Relaxed crystal structures

InSBr (Pmmn), relaxed in r2SCAN+rVV10:
{"group": "Pmmn", "origin": 2, "cell": {"a": 3.79, "b": 5.315, "c": 7.786}, "sites": [["In", "2a", 0.25, 0.25, 0.1305], ["S", "2b", 0.25, 0.75, 0.0958], ["Br", "2b", 0.25, 0.75, 0.6232]]}

BiSBr (Pnma), relaxed in r2SCAN+rVV10:
{"group": "Pnma", "cell": {"a": 8.23, "b": 4.06, "c": 9.821}, "sites": [["Bi", "4c", 0.1366, 0.25, 0.132], ["S", "4c", 0.8344, 0.25, 0.0517], ["Br", "4c", 0.5106, 0.25, 0.8258]]}

TlInS2 (R-3m), relaxed in r2SCAN+rVV10:
{"group": "R-3m", "cell": {"a": 3.847, "c": 22.279}, "sites": [["Tl", "3a", 0, 0, 0], ["In", "3b", 0, 0, 0.5], ["S", "6c", 0, 0, 0.2313]]}

Re3S4Br (P-1), relaxed in r2SCAN+rVV10:
{"group": "P-1", "cell": {"a": 6.422, "b": 6.371, "c": 8.932, "alpha": 106.82, "beta": 100.47, "gamma": 85.71}, "sites": [["Re", "2i", 0.2623, 0.8896, 0.9637], ["Re", "2i", 0.0433, 0.2359, 0.9323], ["Re", "2i", 0.1175, 0.146, 0.2072], ["S", "2i", 0.8233, 0.0201, 0.2847], ["S", "2i", 0.3081, 0.8122, 0.2155], ["S", "2i", 0.896, 0.4574, 0.1725], ["S", "2i", 0.3867, 0.2677, 0.0957], ["Br", "2i", 0.2771, 0.3394, 0.4829]]}

Ag3SBr (Pm-3m), relaxed in r2SCAN+rVV10:
{"group": "Pm-3m", "cell": {"a": 4.837}, "sites": [["S", "1a", 0, 0, 0], ["Br", "1b", 0.5, 0.5, 0.5], ["Ag", "3d", 0.5, 0, 0]]}

Au3SBr (Pmma), relaxed in r2SCAN+rVV10:
{"group": "Pmma", "cell": {"a": 7.2, "b": 7.132, "c": 4.785}, "sites": [["Au", "2a", 0, 0, 0], ["Au", "4k", 0.25, 0.2449, 0.6086], ["S", "2e", 0.25, 0, 0.3014], ["Br", "2f", 0.25, 0.5, 0.9499]]}

Au6SBr2 (Pmm2), relaxed in r2SCAN+rVV10:
{"group": "Pmm2", "cell": {"a": 6.44, "b": 7.009, "c": 4.675}, "sites": [["S", "1a", 0, 0, 0], ["Au", "2e", 0.2904, 0, 0.7032], ["Au", "2g", 0, 0.244, 0.3223], ["Au", "2h", 0.5, 0.1911, 0.2808], ["Br", "1b", 0, 0.5, 0.677], ["Br", "1d", 0.5, 0.5, 0.0134]]}

Au12S3Br4 (Fmm2), relaxed in r2SCAN+rVV10:
{"group": "Fmm2", "cell": {"a": 13.723, "b": 14.539, "c": 9.274}, "sites": [["Au", "8d", 0.0994, 0, 0.1036], ["Au", "8d", 0.367, 0, 0.1512], ["Au", "8c", 0, 0.0909, 0.8909], ["Au", "8c", 0, 0.3697, 0.8662], ["Au", "16e", 0.2328, 0.1226, 0.4301], ["S", "4a", 0, 0, 0.5032], ["S", "8d", 0.2244, 0, 0.2767], ["Br", "8c", 0, 0.2276, 0.7279], ["Br", "8b", 0.25, 0.25, 0.5998]]}

Au5S2Br (Cmme), relaxed in r2SCAN+rVV10:
{"group": "Cmme", "cell": {"a": 7.223, "b": 22.022, "c": 4.897}, "sites": [["Au", "4d", 0, 0, 0.5], ["Au", "8j", 0.25, 0.0941, 0], ["Au", "8m", 0, 0.1674, 0.6081], ["S", "8m", 0, 0.0922, 0.288], ["Br", "4g", 0, 0.25, 0.9428]]}

Au3SBr (R3m), relaxed in r2SCAN+rVV10:
{"group": "R3m", "cell": {"a": 7.301, "c": 8.098}, "sites": [["S", "3a", 0, 0, 0], ["Br", "3a", 0, 0, 0.4003], ["Au", "9b", 0.8413, 0.1587, 0.8709]]}

Au5S2Br (Cmme), relaxed in r2SCAN+rVV10:
{"group": "Cmme", "cell": {"a": 6.676, "b": 6.504, "c": 17.92}, "sites": [["Au", "4e", 0.25, 0.25, 0], ["Au", "8m", 0, -0.0005, 0.1763], ["Au", "8n", 0.2405, 0.25, 0.3477], ["S", "4g", 0, 0.25, 0.0869], ["S", "4g", 0, 0.25, 0.7341], ["Br", "4g", 0, 0.25, 0.4507]]}

Au5S2Br (Imma), relaxed in r2SCAN+rVV10:
{"group": "Imma", "cell": {"a": 7.305, "b": 22.714, "c": 5.084}, "sites": [["Au", "4b", 0, 0, 0.5], ["Au", "8g", 0.25, 0.1079, 0.25], ["Au", "8h", 0, 0.1658, 0.8627], ["S", "8h", 0, 0.1006, 0.522], ["Br", "4e", 0, 0.25, 0.1676]]}

Au12S5Br2 (I-42m), relaxed in r2SCAN+rVV10:
{"group": "I-42m", "cell": {"a": 4.722, "c": 41.432}, "sites": [["S", "2a", 0, 0, 0], ["S", "4e", 0, 0, 0.425], ["S", "4e", 0, 0, 0.15], ["Br", "4e", 0, 0, 0.2702], ["Au", "8i", 0.25, 0.25, 0.0375], ["Au", "8i", 0.2495, 0.2495, 0.8876], ["Au", "8i", 0.2591, 0.2591, 0.1854]]}
